Relaxed structures: Hf3Ti2Pt3

One point defect at a time was put into Hf3Ti2Pt3: Hf interstitial; B interstitial. The perfect cell has 32 atoms. Its lattice was held, and the atoms relaxed.

A neutral Hf interstitial in Hf3Ti2Pt3 (P63/mcm), 32-atom cell, relaxed in r2SCAN (VASP):
33
Lattice="8.043 0 0 -4.0215 6.9655 0 0 0 10.2271" pbc="T T T"
Ti 3.915 2.238 0.111
Hf -0.101 4.588 0.098
Hf -2.269 6.909 1.243
Hf 6.961 1.553 1.26
Hf 2.967 5.258 1.263
Pt 1.548 2.791 1.427
Pt 5.549 4.023 1.427
Pt 0.594 6.91 1.411
Ti 3.899 2.248 2.628
Ti -0.123 4.576 2.729
Hf 0.87 1.646 3.88
Pt 6.32 2.684 3.875
Pt 2.312 4.133 3.875
Hf 4.893 5.18 3.881
Pt -0.949 6.903 3.876
Hf 1.915 6.895 3.886
Ti 3.897 2.247 5.126
Ti -0.124 4.578 5.144
Pt 1.546 2.794 6.328
Pt 5.547 4.017 6.329
Pt 0.582 6.907 6.361
Hf 6.967 1.56 6.493
Hf 2.949 5.262 6.492
Hf -2.27 6.896 6.501
Ti 3.914 2.243 7.63
Ti -0.114 4.578 7.554
Hf 1.154 2.058 8.966
Pt 6.409 2.509 8.981
Pt 2.393 4.312 8.976
Hf 5.144 4.749 8.968
Pt -1.096 6.896 8.969
Ti 1.419 6.915 8.956
Hf 3.813 6.895 8.991

A neutral Hf interstitial in Hf3Ti2Pt3 (P63/mcm), 32-atom cell, relaxed in PBEsol (VASP):
33
Lattice="7.9952 0 0 -3.9976 6.9241 0 0 0 10.1314" pbc="T T T"
Ti 3.891 2.228 0.092
Hf -0.101 4.556 0.087
Hf -2.259 6.869 1.231
Hf 6.92 1.54 1.25
Hf 2.952 5.23 1.253
Pt 1.544 2.78 1.421
Pt 5.518 3.992 1.419
Pt 0.582 6.871 1.396
Ti 3.878 2.233 2.594
Ti -0.121 4.551 2.695
Hf 0.864 1.634 3.844
Pt 6.277 2.68 3.837
Pt 2.294 4.097 3.837
Hf 4.864 5.151 3.845
Pt -0.929 6.862 3.838
Hf 1.905 6.854 3.85
Ti 3.875 2.232 5.088
Ti -0.121 4.553 5.101
Pt 1.538 2.784 6.262
Pt 5.519 3.988 6.263
Pt 0.571 6.865 6.3
Hf 6.926 1.549 6.43
Hf 2.932 5.233 6.429
Hf -2.259 6.856 6.44
Ti -0.113 4.549 7.497
Ti 3.89 2.232 7.575
Hf 1.15 2.054 8.882
Pt 6.376 2.474 8.899
Pt 2.389 4.303 8.895
Hf 5.119 4.714 8.884
Pt -1.106 6.859 8.888
Ti 1.398 6.873 8.875
Hf 3.79 6.854 8.906

A neutral B interstitial in Hf3Ti2Pt3 (P63/mcm), 32-atom cell, relaxed in r2SCAN (VASP):
{"group": "P-31m", "cell": {"a": 8.043, "c": 10.227}, "sites": [["B", "1a", 0, 0, 0], ["Hf", "6k", 0, 0.2477, 0.1225], ["Hf", "6k", 0, 0.2495, 0.6251], ["Pt", "6k", 0, 0.4006, 0.3767], ["Pt", "6k", 0, 0.4071, 0.8741], ["Ti", "2c", "1/3", "2/3", 0], ["Ti", "2d", "1/3", "2/3", 0.5], ["Ti", "4h", "1/3", "2/3", 0.25]]}

A neutral B interstitial in Hf3Ti2Pt3 (P63/mcm), 32-atom cell, relaxed in PBEsol (VASP):
{"group": "P-31m", "cell": {"a": 7.995, "c": 10.131}, "sites": [["B", "1a", 0, 0, 0], ["Hf", "6k", 0, 0.248, 0.1228], ["Hf", "6k", 0, 0.2488, 0.6253], ["Pt", "6k", 0, 0.4023, 0.3769], ["Pt", "6k", 0, 0.4079, 0.8742], ["Ti", "2c", "1/3", "2/3", 0], ["Ti", "2d", "1/3", "2/3", 0.5], ["Ti", "4h", "1/3", "2/3", 0.2502]]}
